Relaxed structures: R-3m B13C2(01-15) on F-43m AlP(110)

2 cells of B13C2(01-15) on 5 of AlP(110), with [1-321] along [1-11]; the film is strained by +3.6% and −0.7% in the plane and −0.7% along its normal. The learned potential PET-MAD placed the film on the substrate, for up to three pairs of terminations. DFT then relaxed up to 6 Å on each side of the interface, with the rest of the substrate held and the rest of the film rigid, and the same atoms of each slab alone.

The interface (50 Al, 130 B, 20 C and 50 P atoms), relaxed in r2SCAN+rVV10:
250
Lattice="-7.7267 5.4636 0 -3.8633 -10.9272 0 0 0 43.2" pbc="T T F"
P -3.868 -9.705 7.248
P -7.732 -4.241 7.248
P -3.868 -4.241 7.248
P -7.732 1.223 7.248
P -3.868 1.223 7.248
Al -5.799 -8.601 7.855
Al -9.663 -3.137 7.855
Al -5.799 -3.137 7.855
Al -1.936 -3.137 7.855
Al -5.799 2.326 7.855
Al -3.864 -10.924 9.27
Al -7.728 -5.461 9.27
Al -3.864 -5.461 9.27
Al -7.728 0.003 9.27
Al -3.864 0.003 9.27
P -5.797 -6.829 9.365
P -9.66 -1.365 9.365
P -5.797 -1.365 9.365
P -1.934 -1.365 9.365
P -5.797 4.099 9.365
P -3.863 -9.585 11.263
Al -5.794 -8.21 11.302
P -7.727 -4.122 11.263
P -3.863 -4.122 11.263
Al -9.657 -2.747 11.302
Al -5.794 -2.747 11.302
Al -1.93 -2.747 11.302
P -7.727 1.342 11.263
P -3.863 1.342 11.263
Al -5.794 2.717 11.302
P -5.795 -6.83 13.21
Al -7.727 -5.464 13.21
Al -3.863 -5.464 13.21
P -9.658 -1.366 13.21
P -5.795 -1.366 13.21
P -1.932 -1.366 13.21
Al -7.727 0 13.21
Al -3.863 0 13.21
Al 0 0 13.21
P -5.795 4.098 13.21
P -3.863 -9.561 15.142
Al -5.795 -8.195 15.142
P -7.727 -4.098 15.142
P -3.863 -4.098 15.142
Al -9.658 -2.732 15.142
Al -5.795 -2.732 15.142
Al -1.932 -2.732 15.142
P -7.727 1.366 15.142
P -3.863 1.366 15.142
Al -5.795 2.732 15.142
P -5.795 -6.83 17.073
Al -7.727 -5.464 17.073
Al -3.863 -5.464 17.073
P -9.658 -1.366 17.073
P -5.795 -1.366 17.073
P -1.932 -1.366 17.073
Al -7.727 0 17.073
Al -3.863 0 17.073
Al 0 0 17.073
P -5.795 4.098 17.073
P -3.863 -9.561 19.005
Al -5.795 -8.195 19.005
P -7.727 -4.098 19.005
P -3.863 -4.098 19.005
Al -9.658 -2.732 19.005
Al -5.795 -2.732 19.005
Al -1.932 -2.732 19.005
P -7.727 1.366 19.005
P -3.863 1.366 19.005
Al -5.795 2.732 19.005
Al -7.714 -5.538 20.828
P -5.749 -6.854 20.949
P -9.69 -6.787 20.871
Al -3.827 -5.498 20.922
Al -7.799 0.004 20.913
Al -3.844 0.006 20.945
Al -3.89 -10.876 21.022
P -5.818 -1.316 20.957
P -1.936 -1.349 20.958
P -9.673 -1.464 21.071
P -7.779 -4.151 22.671
Al -5.8 -2.848 22.748
P -7.787 1.604 22.684
Al -5.693 2.719 22.703
P -3.86 -4.116 22.818
P -3.766 1.448 22.803
Al -5.608 -8.251 22.877
Al -2.111 -2.58 22.984
P -3.867 -9.797 23.156
Al -9.718 -2.82 23.161
Al -7.937 -0.073 24.181
Al -7.337 -5.712 24.324
P -5.441 -6.895 24.793
P -6.737 -2.014 24.764
P -5.474 3.814 24.789
Al -4.057 -5.012 25.007
P -2.606 -1.37 24.969
P -9.903 -1.018 24.999
Al -3.639 0.707 25.044
Al -0.837 0.212 25.445
C -5.531 0.743 25.83
C -7.661 -4.735 25.926
B -7.862 -3.176 25.895
B -6.718 -0.366 25.974
B -5.896 2.288 26.037
B -9.542 -2.724 26.137
B -8.824 -5.775 26.152
C -10.71 -3.746 26.343
B -8.39 0.257 26.257
B -10.459 -5.228 26.437
C -8.712 1.724 26.428
B -7.546 2.697 26.413
B -6.048 -9.256 26.669
B -5.49 -7.561 26.659
B -4.003 -3.784 26.726
B -3.381 -2.116 26.698
B -8.613 -7.462 26.804
B -6.609 -2.023 26.79
B -9.447 -1.129 27.041
B -4.32 -8.818 27.077
B -6.85 -4.931 27.084
B -4.948 0.515 27.126
B -7.532 4.366 27.092
B -2.311 -3.402 27.164
B -7.071 -7.939 27.368
B -5.059 -2.486 27.37
B -8.309 -2.444 27.45
B -7.686 -0.715 27.494
B -9.654 -6.18 27.613
B -6.362 3.066 27.553
B -4.265 -7.279 28.006
C -2.979 -6.244 27.97
C -1.091 -0.758 28.009
B -3.248 -4.63 28.1
B -2.301 -1.843 28.086
B -1.379 0.846 28.083
B -5.931 -6.727 28.21
B -3.966 -1.289 28.235
C -6.182 -5.12 28.331
B -4.914 -4.072 28.264
B -3.028 1.385 28.271
C -4.263 0.312 28.361
B -4.075 -8.89 28.894
B -9.164 -5.174 28.915
B -8.587 -3.444 28.863
B -7.258 0.266 28.893
B -6.687 1.996 28.9
B -2.117 -3.447 28.964
B -6.863 -7.983 29.152
B -4.898 -2.533 29.16
B -2.327 -6.407 29.265
B -7.445 -4.768 29.315
B -0.391 -0.911 29.267
B -5.526 0.676 29.318
B -10.232 -3.866 29.55
B -5.727 -9.304 29.616
B -5.118 -7.558 29.588
B -3.771 -3.865 29.628
B -3.173 -2.118 29.623
B -8.294 1.581 29.578
C -8.106 -7.636 30.131
C -6.161 -2.177 30.125
B -8.368 -6.018 30.248
B -7.424 -3.236 30.214
B -6.444 -0.568 30.24
B -5.494 2.232 30.222
B -9.091 -2.687 30.424
B -7.163 2.776 30.444
B -10.044 -5.467 30.451
C -9.359 -1.074 30.514
B -8.113 -0.015 30.452
C -7.427 4.389 30.514
B -4.657 -6.586 31.019
B -4.049 -4.856 31.02
B -2.726 -1.123 31.019
B -2.117 0.608 31.02
B -7.26 -4.823 31.085
B -5.329 0.64 31.085
B -10.034 -3.927 31.34
B -8.102 1.537 31.34
B -7.444 -7.791 31.398
B -5.513 -2.328 31.398
B -2.908 -6.191 31.453
B -0.976 -0.727 31.453
B -5.695 -5.272 31.703
B -3.763 0.192 31.703
B -8.887 -5.291 31.802
B -8.282 -3.529 31.811
B -6.955 0.172 31.802
B -6.35 1.935 31.811
C -3.607 -9.011 32.221
C -1.675 -3.547 32.221
B -4.799 -10.097 32.341
B -3.848 -7.432 32.35
B -2.868 -4.634 32.341
B -1.916 -1.968 32.35
B -5.519 -6.878 32.537
B -3.587 -1.414 32.537
B -4.532 -4.075 32.566
B -2.6 1.388 32.566
C -6.765 -7.945 32.663
C -4.834 -2.482 32.663
B -9.153 -6.313 33.218
B -2.665 -6.224 33.219
B -7.799 -2.622 33.241
B -7.222 -0.849 33.218
B -0.733 -0.76 33.219
B -5.868 2.842 33.241
B -10.453 -3.8 33.323
B -8.522 1.664 33.323
B -5.473 -5.326 33.453
B -3.542 0.138 33.453
B -8.017 -7.659 33.659
B -6.086 -2.196 33.659
B -4.271 -6.575 33.88
B -3.692 -4.893 33.907
B -8.889 -1.262 33.892
B -2.339 -1.111 33.88
B -1.76 0.57 33.907
B -6.957 4.202 33.892
B -7.966 -6.07 34.559
C -6.64 -5.137 34.593
B -6.968 -3.544 34.644
B -6.034 -0.606 34.559
C -4.708 0.327 34.593
B -5.036 1.92 34.644
B -9.678 -5.514 34.746
C -9.972 -3.919 34.722
B -7.746 -0.05 34.746
C -8.04 1.544 34.722
B -8.719 -2.894 34.771
B -6.787 2.57 34.771
B -5.703 -6.255 35.084
B -3.771 -0.791 35.084
B -5.219 -9.269 35.249
B -3.643 -9.058 35.197
B -4.731 -7.609 35.195
B -3.288 -3.805 35.249
B -1.711 -3.595 35.197
B -2.799 -2.146 35.195
B -7.831 -7.719 35.451
B -5.899 -2.255 35.451
B -6.238 -8.039 35.594
B -4.306 -2.575 35.594
B -8.517 -1.368 35.58
B -6.586 4.096 35.58
B -8.908 -6.497 35.95
B -7.501 -2.573 35.98
B -6.976 -1.034 35.95
B -5.57 2.891 35.98

The strained slab of R-3m B13C2(01-15) alone (130 B and 20 C atoms), relaxed in r2SCAN+rVV10:
150
Lattice="-7.7267 5.4636 0 -3.8633 -10.9272 0 0 0 24" pbc="T T F"
C -7.794 -4.685 6.861
C -5.863 0.779 6.861
B -8.644 -5.887 7.113
B -7.695 -3.207 7.102
B -6.712 -0.423 7.113
B -5.763 2.257 7.102
C -10.621 -3.697 7.375
C -8.69 1.767 7.375
B -10.266 -5.113 7.49
B -9.453 -2.803 7.485
B -8.334 0.351 7.49
B -7.521 2.66 7.484
B -8.597 -7.461 7.73
B -6.666 -1.998 7.73
B -5.928 -9.078 7.922
B -5.424 -7.544 7.916
B -3.997 -3.615 7.922
B -3.492 -2.08 7.916
B -6.939 -4.855 8.023
B -5.007 0.609 8.023
B -4.233 -8.778 8.15
B -2.301 -3.314 8.15
B -9.357 -1.101 8.277
B -7.425 4.363 8.277
B -7.016 -7.876 8.428
B -5.084 -2.413 8.428
B -9.624 -6.195 8.633
B -8.243 -2.365 8.616
B -7.692 -0.731 8.633
B -6.311 3.099 8.616
C -2.979 -6.175 9.003
C -1.047 -0.711 9.003
B -4.224 -7.221 9.109
B -3.25 -4.582 9.122
B -2.293 -1.757 9.109
B -1.319 0.882 9.122
B -5.924 -6.647 9.303
C -6.238 -5.055 9.301
B -4.961 -4.033 9.313
B -3.993 -1.184 9.303
C -4.306 0.409 9.3
B -3.03 1.431 9.313
B -4.068 -8.832 9.978
B -9.175 -5.113 9.956
B -8.61 -3.43 9.953
B -2.136 -3.368 9.979
B -7.243 0.35 9.956
B -6.679 2.034 9.953
B -6.858 -7.931 10.236
B -4.927 -2.469 10.236
B -2.272 -6.346 10.274
B -0.34 -0.883 10.274
B -7.451 -4.727 10.352
B -5.519 0.736 10.352
B -10.233 -3.821 10.618
B -8.301 1.642 10.618
B -5.713 -9.26 10.659
B -5.119 -7.519 10.662
B -3.781 -3.796 10.659
B -3.188 -2.055 10.662
C -8.119 -7.585 11.185
C -6.187 -2.121 11.185
B -8.378 -5.978 11.286
B -7.428 -3.185 11.27
B -6.447 -0.515 11.286
B -5.497 2.278 11.27
B -10.052 -5.422 11.501
B -9.099 -2.637 11.49
B -8.12 0.042 11.502
B -7.167 2.826 11.49
C -9.362 -1.026 11.56
C -7.43 4.438 11.56
B -4.661 -6.538 12.065
B -7.263 -4.775 12.131
B -4.052 -4.807 12.065
B -2.729 -1.075 12.065
B -5.332 0.689 12.131
B -2.12 0.656 12.065
B -7.447 -7.743 12.443
B -10.037 -3.879 12.385
B -5.516 -2.279 12.443
B -8.105 1.585 12.385
B -2.911 -6.142 12.499
B -0.979 -0.679 12.499
B -5.698 -5.223 12.748
B -3.766 0.24 12.748
B -8.89 -5.243 12.847
B -6.958 0.221 12.847
B -8.285 -3.48 12.856
B -6.353 1.983 12.856
C -3.61 -8.963 13.267
C -1.678 -3.499 13.267
B -4.802 -10.049 13.386
B -3.851 -7.383 13.395
B -2.871 -4.586 13.386
B -1.919 -1.92 13.395
B -5.522 -6.829 13.583
B -4.535 -4.027 13.612
B -3.59 -1.366 13.583
B -2.603 1.436 13.612
C -6.769 -7.897 13.708
C -4.837 -2.434 13.708
B -9.156 -6.264 14.263
B -2.668 -6.176 14.264
B -7.802 -2.573 14.287
B -7.225 -0.801 14.263
B -0.736 -0.712 14.264
B -5.871 2.89 14.287
B -10.456 -3.752 14.369
B -8.525 1.712 14.369
B -5.476 -5.278 14.499
B -3.545 0.186 14.499
B -8.02 -7.611 14.704
B -6.089 -2.147 14.704
B -4.274 -6.527 14.926
B -8.892 -1.213 14.937
B -2.342 -1.063 14.926
B -6.96 4.25 14.937
B -3.695 -4.845 14.953
B -1.763 0.619 14.953
B -7.969 -6.022 15.605
C -6.643 -5.088 15.639
B -6.037 -0.558 15.605
C -4.712 0.375 15.639
B -6.971 -3.496 15.689
B -5.039 1.968 15.689
B -9.681 -5.466 15.791
C -9.975 -3.871 15.768
B -8.722 -2.846 15.816
B -7.749 -0.002 15.791
C -8.043 1.593 15.768
B -6.79 2.618 15.816
B -5.706 -6.207 16.13
B -3.774 -0.743 16.13
B -3.646 -9.01 16.242
B -4.734 -7.561 16.24
B -1.714 -3.546 16.242
B -2.802 -2.097 16.24
B -5.222 -9.22 16.295
B -3.291 -3.757 16.295
B -7.834 -7.67 16.496
B -5.902 -2.207 16.496
B -6.241 -7.99 16.639
B -4.309 -2.527 16.639
B -8.52 -1.319 16.626
B -6.589 4.144 16.626
B -8.911 -6.449 16.996
B -7.504 -2.524 17.026
B -6.98 -0.985 16.996
B -5.573 2.939 17.026

The interface (50 Al, 130 B, 20 C and 50 P atoms), relaxed in r2SCAN+rVV10:
250
Lattice="-7.7267 5.4636 0 -3.8633 -10.9272 0 0 0 43.2" pbc="T T F"
P -3.868 -9.705 7.116
P -7.732 -4.241 7.116
P -3.868 -4.241 7.116
P -7.732 1.223 7.116
P -3.868 1.223 7.116
Al -5.799 -8.601 7.724
Al -9.663 -3.137 7.724
Al -5.799 -3.137 7.724
Al -1.936 -3.137 7.724
Al -5.799 2.326 7.724
Al -3.864 -10.924 9.139
Al -7.728 -5.461 9.139
Al -3.864 -5.461 9.139
Al -7.728 0.003 9.139
Al -3.864 0.003 9.139
P -5.797 -6.829 9.233
P -9.66 -1.365 9.233
P -5.797 -1.365 9.233
P -1.934 -1.365 9.233
P -5.797 4.099 9.233
P -3.863 -9.585 11.132
P -7.727 -4.122 11.132
P -3.863 -4.122 11.132
P -7.727 1.342 11.132
P -3.863 1.342 11.132
Al -5.794 -8.21 11.171
Al -9.657 -2.747 11.171
Al -5.794 -2.747 11.171
Al -1.93 -2.747 11.171
Al -5.794 2.717 11.171
P -5.795 -6.83 13.078
Al -7.727 -5.464 13.078
Al -3.863 -5.464 13.078
P -9.658 -1.366 13.078
P -5.795 -1.366 13.078
P -1.932 -1.366 13.078
Al -7.727 0 13.078
Al -3.863 0 13.078
Al 0 0 13.078
P -5.795 4.098 13.078
P -3.863 -9.561 15.01
Al -5.795 -8.195 15.01
P -7.727 -4.098 15.01
P -3.863 -4.098 15.01
Al -9.658 -2.732 15.01
Al -5.795 -2.732 15.01
Al -1.932 -2.732 15.01
P -7.727 1.366 15.01
P -3.863 1.366 15.01
Al -5.795 2.732 15.01
P -5.795 -6.83 16.942
Al -7.727 -5.464 16.942
Al -3.863 -5.464 16.942
P -9.658 -1.366 16.942
P -5.795 -1.366 16.942
P -1.932 -1.366 16.942
Al -7.727 0 16.942
Al -3.863 0 16.942
Al 0 0 16.942
P -5.795 4.098 16.942
P -3.863 -9.561 18.873
Al -5.795 -8.195 18.873
P -7.727 -4.098 18.873
P -3.863 -4.098 18.873
Al -9.658 -2.732 18.873
Al -5.795 -2.732 18.873
Al -1.932 -2.732 18.873
P -7.727 1.366 18.873
P -3.863 1.366 18.873
Al -5.795 2.732 18.873
P -9.693 -6.753 20.728
Al -7.702 -5.511 20.737
P -5.761 -6.839 20.837
Al -3.83 -5.467 20.822
P -9.665 -1.384 20.758
P -5.764 -1.395 20.837
Al -7.731 -0.048 20.758
Al -3.915 -10.858 20.891
P -1.953 -1.356 20.869
Al -3.857 0.044 20.872
Al -5.845 2.723 22.545
P -7.713 -4.152 22.614
Al -9.616 -2.792 22.63
P -7.766 1.417 22.572
Al -5.676 -2.907 22.694
Al -1.997 -2.706 22.834
P -3.852 1.479 22.798
P -3.902 -9.492 22.919
Al -5.799 -8.06 22.881
P -3.765 -4.282 22.884
Al -7.451 -0.009 24.396
Al -8.153 -5.407 24.54
P -5.554 -1.457 24.481
P -9.259 -1.449 24.476
P -6.088 3.971 24.476
P -5.962 -6.423 24.817
P -2.105 -1.127 24.804
Al -3.894 -10.856 24.926
Al -3.507 -5.629 24.939
Al -4.119 0.41 24.955
B -8.67 -2.504 26.016
B -6.453 2.838 26.011
B -9.089 -4.222 26.068
B -7.073 1.197 26.052
B -1.92 -2.52 26.25
B -4.915 -1.628 26.307
B -4.015 -8.243 26.407
B -6.677 -7.317 26.416
B -5.376 1.485 26.422
B -7.588 -3.795 26.492
B -4.926 -6.856 26.704
B -3.191 -1.386 26.686
B -8.103 2.474 26.675
B -5.585 -8.543 26.825
B -2.743 -4.682 26.786
B -3.401 -3.107 26.826
B -10.16 -3.041 26.764
B -4.495 -9.855 26.945
C -7.952 -6.788 27.209
B -7.37 -2.285 27.308
C -6.08 -1.321 27.318
B -5.343 3.056 27.343
C -11.276 -5.596 27.442
B -8.269 -5.165 27.352
B -6.333 0.314 27.376
B -9.078 -1.717 27.535
C -9.368 -0.107 27.516
B -8.028 0.863 27.523
B -7.059 3.697 27.474
B -9.945 -4.645 27.554
B -4.571 -5.767 28.103
B -2.671 -0.357 28.138
B -7.131 -3.967 28.167
B -3.955 -4.046 28.163
B -2.044 1.332 28.166
B -5.203 1.469 28.21
B -7.344 -6.958 28.523
B -9.911 -3.104 28.501
B -7.981 2.388 28.459
B -2.813 -5.368 28.604
B -5.459 -1.477 28.618
B -0.898 0.062 28.578
B -5.596 -4.446 28.813
B -3.681 0.975 28.841
B -8.784 -4.444 28.919
B -8.22 -2.638 28.883
B -6.854 1.044 28.916
B -6.258 2.809 28.881
C -3.483 -8.237 29.423
C -1.53 -2.766 29.412
B -4.714 -9.325 29.531
B -3.761 -6.624 29.477
B -2.782 -3.835 29.53
B -1.821 -1.175 29.493
B -6.383 -8.753 29.698
B -5.425 -6.054 29.695
B -4.453 -3.278 29.72
B -3.489 -0.609 29.716
C -6.657 -7.143 29.762
C -4.708 -1.685 29.809
B -9.062 -5.458 30.303
B -7.715 -1.713 30.287
B -7.134 0.016 30.297
B -5.791 3.753 30.296
B -2.599 -5.443 30.37
B -0.662 0.015 30.355
B -5.386 -4.522 30.625
B -3.455 0.941 30.625
B -7.919 -6.786 30.739
B -10.523 -2.923 30.683
B -5.987 -1.322 30.739
B -8.592 2.541 30.683
B -10.694 -5.891 30.993
B -8.762 -0.427 30.993
B -5.575 -9.596 31.057
B -4.245 -5.858 31.052
B -3.644 -4.132 31.057
B -2.314 -0.394 31.052
C -6.666 -4.178 31.561
C -4.734 1.285 31.561
B -7.91 -5.238 31.651
B -6.938 -2.579 31.656
B -5.978 0.226 31.651
B -5.007 2.884 31.656
B -9.581 -4.693 31.849
B -7.649 0.771 31.849
C -9.84 -3.09 31.933
B -8.609 -2.018 31.864
C -7.908 2.373 31.933
B -6.678 3.446 31.864
B -5.108 -8.597 32.446
B -4.532 -6.891 32.442
B -3.176 -3.134 32.446
B -2.601 -1.428 32.442
B -7.724 -6.845 32.505
B -5.793 -1.381 32.505
B -10.511 -5.946 32.785
B -8.58 -0.482 32.785
B -3.368 -8.21 32.864
B -6.063 -4.261 32.869
B -1.436 -2.746 32.864
B -4.131 1.203 32.869
B -6.161 -7.298 33.133
B -4.23 -1.835 33.133
B -8.785 -5.535 33.202
B -7.428 -1.769 33.185
B -6.853 -0.071 33.202
B -5.496 3.694 33.185
C -2.114 -5.605 33.743
C -0.182 -0.142 33.743
B -4.311 -9.487 33.773
B -3.342 -6.641 33.755
B -2.379 -4.024 33.773
B -1.41 -1.177 33.755
B -5.996 -8.921 33.998
B -5.024 -6.077 33.963
B -4.065 -3.458 33.998
B -3.092 -0.613 33.963
C -5.278 -4.501 34.068
C -3.347 0.963 34.068
B -8.314 -4.459 34.527
B -7.753 -2.848 34.505
B -6.382 1.005 34.527
B -5.821 2.616 34.505
B -3.184 -8.275 34.655
B -1.253 -2.811 34.655
B -5.974 -7.358 34.942
B -4.043 -1.895 34.942
B -6.596 -4.095 34.951
B -4.664 1.369 34.951
B -9.301 -0.279 35.093
B -7.37 5.185 35.093
B -4.791 -8.586 35.179
B -4.285 -7.06 35.16
B -2.86 -3.123 35.179
B -2.353 -1.597 35.16
B -9.329 -3.135 35.316
B -7.397 2.328 35.316
B -7.436 -5.529 35.506
B -5.504 -0.066 35.506
B -6.535 -2.456 35.635
B -4.603 3.008 35.635
C -7.331 -6.972 35.682
C -5.4 -1.509 35.682
B -9.488 -4.699 35.829
B -7.557 0.765 35.829
B -8.24 -1.898 35.872
B -6.309 3.565 35.872
C -10.277 -5.887 36.155
C -8.345 -0.423 36.155

The strained slab of R-3m B13C2(01-15) alone (130 B and 20 C atoms), relaxed in r2SCAN+rVV10:
150
Lattice="-7.7267 5.4636 0 -3.8633 -10.9272 0 0 0 24" pbc="T T F"
B -8.985 -4.234 6.991
B -8.475 -2.713 6.962
B -7.053 1.23 6.992
B -6.543 2.751 6.962
B -3.925 -8.176 7.325
B -1.994 -2.712 7.325
B -7.474 -3.894 7.36
B -5.542 1.57 7.36
B -10.066 -3.026 7.524
B -8.135 2.438 7.524
B -5.439 -8.552 7.729
B -3.507 -3.088 7.729
B -4.426 -9.929 7.785
B -4.938 -6.99 7.772
B -2.495 -4.466 7.785
B -3.007 -1.526 7.772
B -6.562 -7.261 7.897
B -4.63 -1.797 7.897
C -7.964 -6.82 8.226
B -8.228 -5.204 8.209
B -7.295 -2.375 8.191
C -6.033 -1.356 8.226
B -6.296 0.26 8.209
B -5.364 3.089 8.191
C -11.293 -5.595 8.312
B -9.02 -1.727 8.299
C -9.361 -0.131 8.311
B -7.089 3.736 8.299
B -9.941 -4.652 8.39
B -8.009 0.811 8.39
B -4.586 -5.772 9.039
B -4.013 -4.108 9.04
B -2.654 -0.309 9.039
B -2.082 1.356 9.04
B -7.106 -3.996 9.076
B -5.174 1.468 9.076
B -9.889 -3.08 9.319
B -7.957 2.383 9.319
B -2.799 -5.365 9.449
B -0.868 0.098 9.449
B -7.524 -6.894 9.652
B -5.599 -4.478 9.734
B -8.196 -2.648 9.736
B -5.592 -1.43 9.651
B -3.668 0.985 9.734
B -6.265 2.815 9.736
B -8.765 -4.414 9.752
B -6.833 1.05 9.753
C -3.443 -8.229 10.279
C -1.511 -2.765 10.279
B -4.697 -9.292 10.4
B -3.734 -6.628 10.358
B -2.765 -3.828 10.4
B -1.802 -1.165 10.358
B -6.365 -8.749 10.6
B -5.396 -6.059 10.607
B -4.434 -3.286 10.6
B -3.464 -0.595 10.607
C -6.59 -7.153 10.695
C -4.658 -1.689 10.695
B -7.703 -1.717 11.146
B -5.772 3.747 11.146
B -9.038 -5.437 11.158
B -2.567 -5.423 11.227
B -7.107 0.027 11.158
B -0.635 0.04 11.227
B -5.361 -4.515 11.499
B -3.429 0.949 11.499
B -7.893 -6.779 11.613
B -10.498 -2.915 11.557
B -5.962 -1.315 11.613
B -8.566 2.548 11.557
B -5.55 -9.589 11.931
B -10.668 -5.883 11.867
B -4.22 -5.85 11.926
B -3.618 -4.125 11.931
B -8.737 -0.42 11.867
B -2.288 -0.387 11.926
C -6.641 -4.171 12.435
C -4.709 1.293 12.435
B -7.885 -5.231 12.525
B -6.913 -2.572 12.53
B -5.953 0.233 12.525
B -4.981 2.892 12.53
B -9.556 -4.685 12.723
B -8.584 -2.01 12.738
B -7.624 0.778 12.723
B -6.652 3.453 12.738
C -9.814 -3.083 12.807
C -7.883 2.381 12.807
B -5.082 -8.59 13.319
B -4.507 -6.884 13.316
B -3.151 -3.126 13.319
B -2.575 -1.42 13.316
B -7.699 -6.838 13.379
B -5.767 -1.374 13.379
B -3.342 -8.202 13.738
B -10.486 -5.938 13.659
B -6.037 -4.254 13.743
B -1.411 -2.739 13.738
B -8.555 -0.475 13.659
B -4.106 1.21 13.743
B -6.136 -7.291 14.008
B -4.204 -1.827 14.008
B -8.759 -5.528 14.076
B -7.403 -1.762 14.059
B -6.828 -0.064 14.076
B -5.471 3.702 14.059
B -4.285 -9.48 14.647
B -3.317 -6.633 14.63
C -2.089 -5.598 14.617
B -2.354 -4.016 14.647
B -1.385 -1.169 14.63
C -0.157 -0.134 14.617
B -4.999 -6.069 14.837
B -3.067 -0.606 14.837
B -5.971 -8.914 14.872
C -5.253 -4.494 14.942
B -4.039 -3.45 14.872
C -3.322 0.97 14.942
B -8.289 -4.452 15.401
B -7.728 -2.841 15.379
B -6.357 1.012 15.401
B -5.796 2.623 15.379
B -3.159 -8.267 15.529
B -1.227 -2.804 15.529
B -5.949 -7.351 15.816
B -6.57 -4.087 15.825
B -4.017 -1.888 15.816
B -4.639 1.376 15.825
B -4.259 -7.053 16.034
B -2.328 -1.589 16.034
B -9.276 -0.271 15.967
B -7.344 5.192 15.967
B -4.766 -8.579 16.053
B -2.834 -3.116 16.053
B -9.303 -3.128 16.19
B -7.372 2.336 16.19
B -7.411 -5.522 16.38
B -5.479 -0.058 16.38
B -6.509 -2.449 16.509
B -4.578 3.015 16.509
C -7.306 -6.965 16.556
C -5.374 -1.501 16.556
B -9.463 -4.692 16.703
B -8.215 -1.891 16.746
B -7.531 0.772 16.703
B -6.283 3.573 16.746
C -10.251 -5.879 17.029
C -8.32 -0.416 17.029
